Relaxed structures from a DFT study of B at the Σ5 (310)[001] symmetric tilt grain boundary in fcc Cu

They can include metastable forms and reference structures, such as a clean host or a free molecule. Learned potentials proposed many of the starting structures, and made any amorphous part.

A periodic cell (BCu159), relaxed in r2SCAN with the first 24 atoms held:
160
Lattice="7.1513 5.6536 0 -7.1513 5.6536 0 0 0 23.2678" pbc="T T T"
Cu 0.894 0.896 0
Cu -4.469 4.713 0
Cu -0.894 4.713 0
Cu 2.682 4.714 0
Cu -2.682 6.549 0
Cu 0.894 6.549 0
Cu 4.47 6.549 0
Cu -0.894 10.367 0
Cu -2.681 3.13 1.147
Cu 0.894 3.131 1.147
Cu -2.682 8.784 1.147
Cu 0.894 8.784 1.147
Cu -0.894 1.404 1.563
Cu -4.469 7.059 1.563
Cu -0.894 7.058 1.563
Cu 2.682 7.058 1.563
Cu -0.894 1.404 21.704
Cu -4.469 7.059 21.704
Cu -0.894 7.058 21.704
Cu 2.682 7.058 21.704
Cu -2.681 3.13 22.12
Cu 0.894 3.131 22.12
Cu -2.682 8.784 22.12
Cu 0.894 8.784 22.12
Cu -6.262 5.351 2.107
Cu -2.688 5.355 2.1
Cu 0.901 5.355 2.1
Cu 4.475 5.352 2.106
Cu -4.475 3.69 2.712
Cu -0.893 3.697 2.705
Cu 2.689 3.69 2.711
Cu -0.893 9.33 2.724
Cu 0.894 1.952 3.292
Cu -2.682 7.601 3.299
Cu 0.895 7.6 3.298
Cu 4.471 7.606 3.293
Cu -4.477 5.926 3.837
Cu -0.892 5.931 3.824
Cu 2.694 5.927 3.836
Cu 6.258 5.919 3.836
Cu -2.689 4.241 4.388
Cu 0.905 4.242 4.387
Cu 4.481 4.22 4.408
Cu 0.884 9.872 4.41
Cu -0.891 2.541 4.963
Cu 2.684 2.534 4.981
Cu -0.892 8.158 5.021
Cu 2.684 8.186 4.982
Cu 0.88 0.827 5.542
Cu 4.487 6.481 5.542
Cu -2.686 6.485 5.555
Cu 0.903 6.487 5.554
Cu -4.489 4.792 6.105
Cu -0.89 4.809 6.061
Cu 2.707 4.796 6.104
Cu -0.89 10.427 6.123
Cu -2.676 3.113 6.646
Cu 0.894 3.115 6.647
Cu -2.669 8.724 6.7
Cu 0.885 8.723 6.701
Cu -0.89 1.42 7.233
Cu -4.508 7.042 7.239
Cu 2.725 7.044 7.24
Cu -0.89 6.999 7.373
Cu -6.303 5.34 7.829
Cu 4.52 5.342 7.828
Cu -2.694 5.363 7.801
Cu 0.914 5.364 7.801
Cu -0.89 3.763 8.34
Cu -4.474 3.69 8.355
Cu 2.693 3.689 8.354
Cu -0.89 9.273 8.435
Cu 0.849 1.995 8.901
Cu -2.767 7.519 8.949
Cu 4.52 7.651 8.901
Cu 0.983 7.522 8.952
B -0.878 5.742 9.215
Cu -4.601 5.94 9.537
Cu 2.821 5.942 9.537
Cu 6.259 5.96 9.564
Cu -2.652 4.388 10.04
Cu 0.877 4.379 10.037
Cu 4.514 4.103 10.111
Cu 0.853 9.758 10.115
Cu -0.894 7.566 10.379
Cu 2.582 2.537 10.491
Cu -0.892 2.61 10.491
Cu 2.79 8.195 10.49
Cu -0.885 5.239 11.381
Cu 0.848 0.954 11.645
Cu -4.49 4.772 11.612
Cu 2.712 4.772 11.611
Cu 4.519 6.611 11.643
Cu -0.894 10.395 11.617
Cu -2.873 6.701 11.778
Cu 1.096 6.708 11.782
Cu -0.89 8.205 12.656
Cu -0.89 2.617 12.76
Cu 2.601 2.602 12.792
Cu 2.775 8.26 12.791
Cu -2.605 4.358 13.095
Cu 0.83 4.356 13.096
Cu 4.476 4.269 13.182
Cu 0.896 9.924 13.18
Cu -4.497 5.993 13.713
Cu -0.89 6.021 13.707
Cu 2.716 5.995 13.713
Cu 6.261 5.998 13.692
Cu 0.864 2.02 14.343
Cu -2.689 7.66 14.294
Cu 0.912 7.661 14.293
Cu 4.509 7.675 14.344
Cu -4.445 3.757 14.909
Cu -0.89 3.764 14.911
Cu 2.663 3.755 14.909
Cu -0.889 9.371 14.872
Cu -6.263 5.409 15.44
Cu -2.678 5.424 15.431
Cu 0.898 5.424 15.431
Cu 4.484 5.409 15.44
Cu -0.89 1.448 16.021
Cu -4.474 7.105 16.001
Cu -0.89 7.106 15.998
Cu 2.692 7.106 16.001
Cu -2.676 3.155 16.601
Cu 0.892 3.154 16.601
Cu -2.682 8.793 16.576
Cu 0.901 8.794 16.577
Cu -0.891 10.484 17.148
Cu -4.47 4.846 17.159
Cu 2.685 4.845 17.158
Cu -0.892 4.851 17.162
Cu 0.895 0.871 17.713
Cu -2.683 6.526 17.709
Cu 0.899 6.526 17.709
Cu 4.474 6.525 17.712
Cu -0.893 2.571 18.288
Cu 2.682 2.568 18.28
Cu -0.892 8.219 18.275
Cu 2.684 8.222 18.281
Cu -2.682 4.267 18.869
Cu 0.896 4.266 18.869
Cu 4.472 4.261 18.859
Cu 0.895 9.914 18.859
Cu 6.258 5.948 19.424
Cu -4.472 5.951 19.43
Cu -0.893 5.952 19.432
Cu 2.685 5.951 19.429
Cu 0.894 1.97 19.97
Cu -2.681 7.623 19.967
Cu 0.896 7.623 19.967
Cu 4.471 7.624 19.97
Cu -4.471 3.704 20.556
Cu -0.894 3.707 20.56
Cu 2.683 3.706 20.556
Cu -0.893 9.357 20.553
Cu -6.258 5.363 21.16
Cu -2.683 5.364 21.163
Cu 0.896 5.364 21.163
Cu 4.473 5.362 21.16

A slab (BCu160), relaxed in r2SCAN with the first 24 atoms held:
161
Lattice="7.1513 5.6536 0 -7.1513 5.6536 0 0 0 35.08" pbc="T T F"
Cu -0.896 1.426 16.55
Cu -4.472 7.081 16.55
Cu -0.896 7.08 16.55
Cu 2.679 7.08 16.55
Cu -2.684 3.153 16.962
Cu 0.891 3.153 16.962
Cu -2.684 8.807 16.962
Cu 0.891 8.807 16.962
Cu 0.891 0.918 18.105
Cu -4.472 4.739 18.09
Cu -0.896 4.739 18.09
Cu 2.679 4.74 18.09
Cu -2.684 6.572 18.105
Cu 0.891 6.572 18.105
Cu 4.467 6.572 18.105
Cu -0.896 10.393 18.09
Cu -2.684 3.146 19.253
Cu 0.891 3.147 19.253
Cu -2.684 8.8 19.253
Cu 0.891 8.8 19.253
Cu -0.896 1.416 19.671
Cu -4.472 7.071 19.671
Cu -0.896 7.07 19.671
Cu 2.679 7.07 19.671
Cu -0.586 4.687 6.491
Cu 2.383 4.685 6.49
Cu -4.446 4.903 6.474
Cu -0.909 10.555 6.473
B 0.898 3.041 6.674
Cu 0.898 0.935 6.863
Cu -2.556 6.454 6.952
Cu 4.353 6.454 6.952
Cu 0.899 6.621 7
Cu -0.942 2.469 7.407
Cu 2.739 2.469 7.407
Cu -0.907 8.251 7.472
Cu 2.706 8.252 7.472
Cu -2.619 4.223 7.967
Cu 4.416 4.223 7.967
Cu 0.898 9.915 7.978
Cu 0.899 4.278 8.284
Cu -4.441 5.955 8.61
Cu -0.873 5.992 8.631
Cu 2.669 5.991 8.632
Cu 6.236 5.954 8.608
Cu 0.897 1.98 9.194
Cu -2.673 7.664 9.163
Cu 0.898 7.707 9.196
Cu 4.468 7.665 9.163
Cu -4.448 3.709 9.737
Cu -0.908 9.363 9.737
Cu -0.924 3.689 9.771
Cu 2.719 3.688 9.771
Cu -6.254 5.378 10.288
Cu -2.672 5.391 10.305
Cu 4.466 5.39 10.307
Cu 0.899 5.435 10.389
Cu -0.898 1.418 10.868
Cu -4.459 7.074 10.868
Cu -0.895 7.097 10.892
Cu 2.691 7.098 10.89
Cu 0.896 3.129 11.447
Cu 0.897 8.789 11.449
Cu -2.682 3.124 11.452
Cu -2.676 8.778 11.453
Cu -4.467 4.823 12.01
Cu -0.898 4.826 12.025
Cu 2.69 4.826 12.025
Cu -0.892 10.476 12.01
Cu 0.895 0.859 12.561
Cu -2.682 6.514 12.582
Cu 0.895 6.53 12.608
Cu 4.473 6.513 12.581
Cu -0.892 2.558 13.136
Cu 2.68 2.558 13.136
Cu -0.895 8.219 13.147
Cu 2.684 8.219 13.148
Cu -2.684 4.259 13.719
Cu 0.894 4.262 13.717
Cu 4.47 4.259 13.718
Cu 0.893 9.916 13.717
Cu -4.474 5.953 14.279
Cu -0.897 5.953 14.286
Cu 2.684 5.954 14.288
Cu 6.259 5.954 14.279
Cu 0.893 1.977 14.817
Cu -2.685 7.63 14.825
Cu 0.892 7.636 14.832
Cu 4.47 7.631 14.825
Cu -4.471 3.718 15.405
Cu -0.895 3.715 15.399
Cu 2.68 3.715 15.4
Cu -0.896 9.373 15.405
Cu -6.258 5.381 16.005
Cu -2.685 5.378 16.006
Cu 0.893 5.378 16.01
Cu 4.471 5.379 16.006
Cu -6.26 5.372 20.2
Cu -2.686 5.372 20.201
Cu 0.892 5.373 20.199
Cu 4.468 5.373 20.2
Cu -4.472 3.712 20.802
Cu -0.897 3.713 20.801
Cu 2.68 3.713 20.801
Cu -0.896 9.366 20.801
Cu 0.893 1.97 21.393
Cu -2.683 7.623 21.392
Cu 0.893 7.623 21.392
Cu 4.468 7.623 21.392
Cu -4.47 5.945 21.932
Cu -0.894 5.944 21.931
Cu 2.682 5.944 21.931
Cu 6.258 5.944 21.932
Cu -2.682 4.255 22.488
Cu 0.894 4.255 22.487
Cu 4.47 4.255 22.488
Cu 0.894 9.908 22.489
Cu -0.894 2.56 23.067
Cu 2.683 2.56 23.067
Cu -0.893 8.213 23.067
Cu 2.682 8.213 23.067
Cu 0.894 0.859 23.637
Cu -2.682 6.512 23.636
Cu 0.894 6.513 23.636
Cu 4.469 6.513 23.636
Cu -4.47 4.821 24.196
Cu -0.894 4.822 24.195
Cu 2.681 4.822 24.195
Cu -0.894 10.475 24.196
Cu -2.682 3.127 24.763
Cu 0.894 3.127 24.762
Cu -2.682 8.78 24.763
Cu 0.894 8.78 24.764
Cu -0.894 1.441 25.333
Cu -4.468 7.094 25.332
Cu -0.893 7.094 25.333
Cu 2.682 7.094 25.333
Cu -6.257 5.411 25.892
Cu -2.681 5.412 25.892
Cu 0.895 5.412 25.892
Cu 4.47 5.412 25.892
Cu -4.468 3.712 26.443
Cu -0.892 3.712 26.442
Cu 2.684 3.712 26.442
Cu -0.892 9.366 26.443
Cu 0.897 1.957 27.066
Cu -2.678 7.611 27.067
Cu 0.897 7.611 27.068
Cu 4.472 7.611 27.068
Cu -4.468 5.944 27.606
Cu -0.891 5.944 27.606
Cu 2.683 5.944 27.607
Cu 6.259 5.944 27.606
Cu -2.679 4.255 28.079
Cu 0.897 4.256 28.079
Cu 4.472 4.256 28.08
Cu 0.897 9.909 28.08
Cu -0.891 2.602 28.58
Cu 2.684 2.603 28.581
Cu -0.891 8.258 28.582
Cu 2.684 8.258 28.582

A slab (BCu159), relaxed in r2SCAN with the first 24 atoms held:
160
Lattice="7.1513 5.6536 0 -7.1513 5.6536 0 0 0 35.08" pbc="T T F"
Cu -0.896 1.426 16.55
Cu -4.472 7.081 16.55
Cu -0.896 7.08 16.55
Cu 2.679 7.08 16.55
Cu -2.684 3.153 16.962
Cu 0.891 3.153 16.962
Cu -2.684 8.807 16.962
Cu 0.891 8.807 16.962
Cu 0.891 0.918 18.105
Cu -4.472 4.739 18.09
Cu -0.896 4.739 18.09
Cu 2.679 4.74 18.09
Cu -2.684 6.572 18.105
Cu 0.891 6.572 18.105
Cu 4.467 6.572 18.105
Cu -0.896 10.393 18.09
Cu -2.684 3.146 19.253
Cu 0.891 3.147 19.253
Cu -2.684 8.8 19.253
Cu 0.891 8.8 19.253
Cu -0.896 1.416 19.671
Cu -4.472 7.071 19.671
Cu -0.896 7.07 19.671
Cu 2.679 7.07 19.671
Cu -4.465 4.874 6.497
Cu -0.889 4.874 6.497
Cu 2.687 4.875 6.494
Cu -0.89 10.528 6.495
Cu 0.899 0.873 7
Cu -2.677 6.527 7
Cu 0.899 6.528 6.999
Cu 4.474 6.528 6.999
Cu -0.89 2.561 7.476
Cu 2.687 2.561 7.476
Cu -0.89 8.215 7.475
Cu 2.687 8.214 7.476
Cu -2.677 4.227 8.012
Cu 0.899 4.227 8.011
Cu 4.474 4.227 8.01
Cu 0.898 9.88 8.011
Cu -4.465 5.982 8.635
Cu -0.89 5.982 8.635
Cu 2.686 5.981 8.634
Cu 6.261 5.981 8.634
Cu 0.897 2.028 9.192
Cu -2.679 7.682 9.192
Cu 0.897 7.682 9.192
Cu 4.473 7.681 9.192
Cu -4.467 3.71 9.749
Cu -0.891 3.71 9.749
Cu 2.685 3.71 9.749
Cu -0.892 9.364 9.749
Cu -6.255 5.393 10.31
Cu -2.679 5.393 10.312
Cu 0.896 5.393 10.311
Cu 4.472 5.393 10.31
Cu -0.891 1.437 10.883
Cu -4.467 7.09 10.884
Cu -0.892 7.09 10.884
Cu 2.684 7.09 10.882
Cu -2.68 3.133 11.453
Cu 0.896 3.133 11.453
Cu -2.68 8.787 11.454
Cu 0.895 8.787 11.453
Cu -4.468 4.827 12.017
Cu -0.891 4.827 12.017
Cu 2.684 4.827 12.016
Cu -0.892 10.481 12.016
Cu 0.895 0.863 12.577
Cu -2.68 6.517 12.579
Cu 0.896 6.517 12.577
Cu 4.471 6.516 12.576
Cu -0.893 2.563 13.144
Cu 2.683 2.563 13.145
Cu -0.893 8.216 13.145
Cu 2.683 8.216 13.144
Cu -2.682 4.261 13.717
Cu 0.894 4.262 13.719
Cu 4.469 4.262 13.719
Cu 0.893 9.915 13.718
Cu -4.472 5.954 14.284
Cu -0.895 5.954 14.284
Cu 2.681 5.954 14.284
Cu 6.255 5.954 14.284
Cu 0.891 1.977 14.823
Cu -2.683 7.631 14.825
Cu 0.893 7.63 14.823
Cu 4.467 7.631 14.823
Cu -4.472 3.718 15.403
Cu -0.897 3.717 15.404
Cu 2.68 3.717 15.405
Cu -0.896 9.371 15.405
Cu -6.26 5.379 16.006
Cu -2.684 5.379 16.004
Cu 0.892 5.378 16.007
Cu 4.468 5.379 16.006
Cu -6.255 5.373 20.197
Cu -2.684 5.37 20.201
Cu 0.886 5.372 20.198
Cu 4.466 5.375 20.195
Cu -4.472 3.709 20.804
Cu -0.897 3.707 20.806
Cu 2.678 3.709 20.81
Cu -0.894 9.364 20.808
Cu 0.902 1.969 21.398
Cu -2.683 7.617 21.396
Cu 0.881 7.623 21.398
Cu 4.467 7.63 21.389
Cu -4.462 5.936 21.937
Cu -0.905 5.936 21.937
Cu 2.67 5.956 21.92
Cu 6.267 5.956 21.919
Cu -2.683 4.249 22.501
Cu 0.889 4.256 22.485
Cu 4.469 4.263 22.462
Cu 0.898 9.909 22.485
Cu 2.694 2.546 23.08
Cu -0.885 2.563 23.072
Cu -0.907 8.201 23.08
Cu 2.672 8.215 23.071
Cu 0.923 0.854 23.644
Cu 0.865 6.508 23.643
Cu 4.47 6.528 23.61
Cu -2.682 6.498 23.666
Cu 2.684 4.839 24.149
Cu -4.462 4.813 24.221
Cu -0.903 4.815 24.222
Cu -0.896 10.492 24.151
Cu -2.681 8.792 24.729
Cu -2.682 3.115 24.781
Cu 0.926 3.114 24.753
Cu 0.86 8.767 24.752
Cu -0.873 1.433 25.31
Cu 2.66 7.088 25.31
Cu -4.414 7.089 25.404
Cu -0.951 7.088 25.406
Cu 4.469 5.457 25.843
Cu -6.261 5.391 25.884
Cu 0.895 5.391 25.883
Cu -2.684 5.396 25.956
Cu -4.522 3.637 26.431
Cu -0.843 3.638 26.429
Cu 2.73 3.769 26.368
Cu -0.941 9.423 26.366
Cu 0.982 1.934 27.075
Cu 0.806 7.587 27.075
Cu 4.469 7.612 27.087
Cu 2.637 5.999 27.576
Cu 6.303 6 27.576
Cu -4.613 5.723 27.689
Cu -0.753 5.721 27.691
Cu 4.471 4.42 28.038
B -2.684 6.341 27.953
Cu 1.099 4.128 28.082
Cu -2.683 4.235 28.129
Cu 0.687 9.781 28.084
Cu -3.913 7.957 28.157
Cu -1.454 7.956 28.152
Cu -0.848 2.636 28.574
Cu 2.635 8.287 28.576

A slab (BCu159), relaxed in r2SCAN with the first 24 atoms held:
160
Lattice="7.1513 5.6536 0 -7.1513 5.6536 0 0 0 35.08" pbc="T T F"
Cu -0.896 1.426 16.55
Cu -4.472 7.081 16.55
Cu -0.896 7.08 16.55
Cu 2.679 7.08 16.55
Cu -2.684 3.153 16.962
Cu 0.891 3.153 16.962
Cu -2.684 8.807 16.962
Cu 0.891 8.807 16.962
Cu 0.891 0.918 18.105
Cu -4.472 4.739 18.09
Cu -0.896 4.739 18.09
Cu 2.679 4.74 18.09
Cu -2.684 6.572 18.105
Cu 0.891 6.572 18.105
Cu 4.467 6.572 18.105
Cu -0.896 10.393 18.09
Cu -2.684 3.146 19.253
Cu 0.891 3.147 19.253
Cu -2.684 8.8 19.253
Cu 0.891 8.8 19.253
Cu -0.896 1.416 19.671
Cu -4.472 7.071 19.671
Cu -0.896 7.07 19.671
Cu 2.679 7.07 19.671
Cu -4.465 4.874 6.497
Cu -0.889 4.873 6.497
Cu 2.687 4.874 6.498
Cu -0.889 10.528 6.497
Cu 0.899 0.874 7.001
Cu -2.676 6.527 7
Cu 0.899 6.527 7.001
Cu 4.475 6.527 7.001
Cu -0.889 2.56 7.477
Cu 2.687 2.56 7.477
Cu -0.889 8.214 7.477
Cu 2.687 8.214 7.477
Cu -2.677 4.227 8.012
Cu 0.899 4.226 8.012
Cu 4.475 4.226 8.012
Cu 0.899 9.88 8.012
Cu -4.465 5.981 8.636
Cu -0.89 5.981 8.635
Cu 2.686 5.981 8.636
Cu 6.262 5.981 8.636
Cu 0.897 2.028 9.194
Cu -2.678 7.681 9.193
Cu 0.898 7.681 9.193
Cu 4.473 7.682 9.194
Cu -4.467 3.71 9.75
Cu 2.685 3.709 9.75
Cu -0.891 3.71 9.751
Cu -0.891 9.363 9.75
Cu -6.255 5.392 10.312
Cu -2.679 5.393 10.312
Cu 0.896 5.393 10.312
Cu 4.473 5.392 10.312
Cu -0.891 1.436 10.884
Cu -4.467 7.09 10.884
Cu -0.891 7.09 10.884
Cu 2.684 7.09 10.884
Cu -2.68 3.133 11.454
Cu 0.896 3.133 11.454
Cu -2.679 8.786 11.453
Cu 0.896 8.786 11.454
Cu -4.468 4.827 12.016
Cu -0.892 4.827 12.018
Cu 2.684 4.827 12.016
Cu -0.892 10.481 12.017
Cu 0.895 0.863 12.578
Cu -2.681 6.516 12.578
Cu 0.895 6.516 12.578
Cu 4.471 6.516 12.578
Cu -0.893 2.562 13.144
Cu 2.683 2.563 13.145
Cu -0.893 8.217 13.145
Cu 2.682 8.216 13.145
Cu -2.683 4.262 13.719
Cu 0.894 4.262 13.718
Cu 4.469 4.262 13.718
Cu 0.893 9.916 13.718
Cu -4.471 5.955 14.284
Cu -0.895 5.955 14.285
Cu 2.68 5.954 14.284
Cu 6.256 5.955 14.284
Cu 0.892 1.978 14.823
Cu -2.683 7.631 14.825
Cu 0.892 7.631 14.825
Cu 4.468 7.631 14.823
Cu -4.472 3.717 15.403
Cu -0.896 3.718 15.402
Cu 2.679 3.718 15.404
Cu -0.896 9.372 15.405
Cu -6.259 5.379 16.005
Cu -2.684 5.38 16.005
Cu 0.892 5.379 16.006
Cu 4.468 5.379 16.006
Cu -6.257 5.372 20.198
Cu -2.684 5.373 20.202
Cu 0.89 5.373 20.203
Cu 4.464 5.371 20.199
Cu -4.471 3.71 20.802
Cu -0.897 3.714 20.801
Cu 2.678 3.709 20.802
Cu -0.896 9.364 20.804
Cu 0.894 1.972 21.393
Cu -2.682 7.62 21.395
Cu 0.89 7.62 21.395
Cu 4.467 7.625 21.393
Cu -4.469 5.943 21.93
Cu -0.895 5.943 21.939
Cu 2.68 5.943 21.93
Cu 6.256 5.955 21.908
Cu -2.683 4.253 22.491
Cu 0.895 4.254 22.49
Cu 4.466 4.253 22.48
Cu 0.898 9.906 22.48
Cu -0.893 2.565 23.067
Cu 2.681 2.553 23.068
Cu -0.895 8.209 23.077
Cu 2.683 8.207 23.067
Cu 0.897 0.864 23.634
Cu -2.685 6.503 23.646
Cu 0.897 6.505 23.646
Cu 4.467 6.518 23.633
Cu -0.893 10.506 24.132
Cu -4.477 4.817 24.197
Cu -0.894 4.819 24.205
Cu 2.689 4.819 24.197
Cu -2.703 8.765 24.748
Cu 0.915 8.763 24.75
Cu -2.694 3.13 24.77
Cu 0.907 3.13 24.769
Cu -0.892 1.459 25.325
Cu -4.479 7.083 25.354
Cu -0.895 7.069 25.353
Cu 2.693 7.082 25.354
Cu -6.271 5.413 25.897
Cu -2.715 5.389 25.9
Cu 0.926 5.39 25.899
Cu 4.485 5.413 25.897
Cu -0.892 9.387 26.273
Cu -4.517 3.706 26.468
Cu -0.894 3.749 26.453
Cu 2.732 3.708 26.467
Cu 0.892 1.989 27.059
Cu -2.719 7.523 27.123
Cu 0.932 7.522 27.125
Cu 4.476 7.642 27.06
Cu 6.259 5.992 27.59
Cu -4.584 5.89 27.654
Cu 2.797 5.89 27.653
Cu -0.893 5.996 27.68
B -0.893 8.127 27.851
Cu 4.719 4.063 28.076
Cu -2.69 4.291 28.081
Cu 0.904 4.293 28.08
Cu 0.647 9.715 28.078
Cu -0.892 2.644 28.581
Cu 2.651 2.627 28.592
Cu 2.714 8.277 28.592
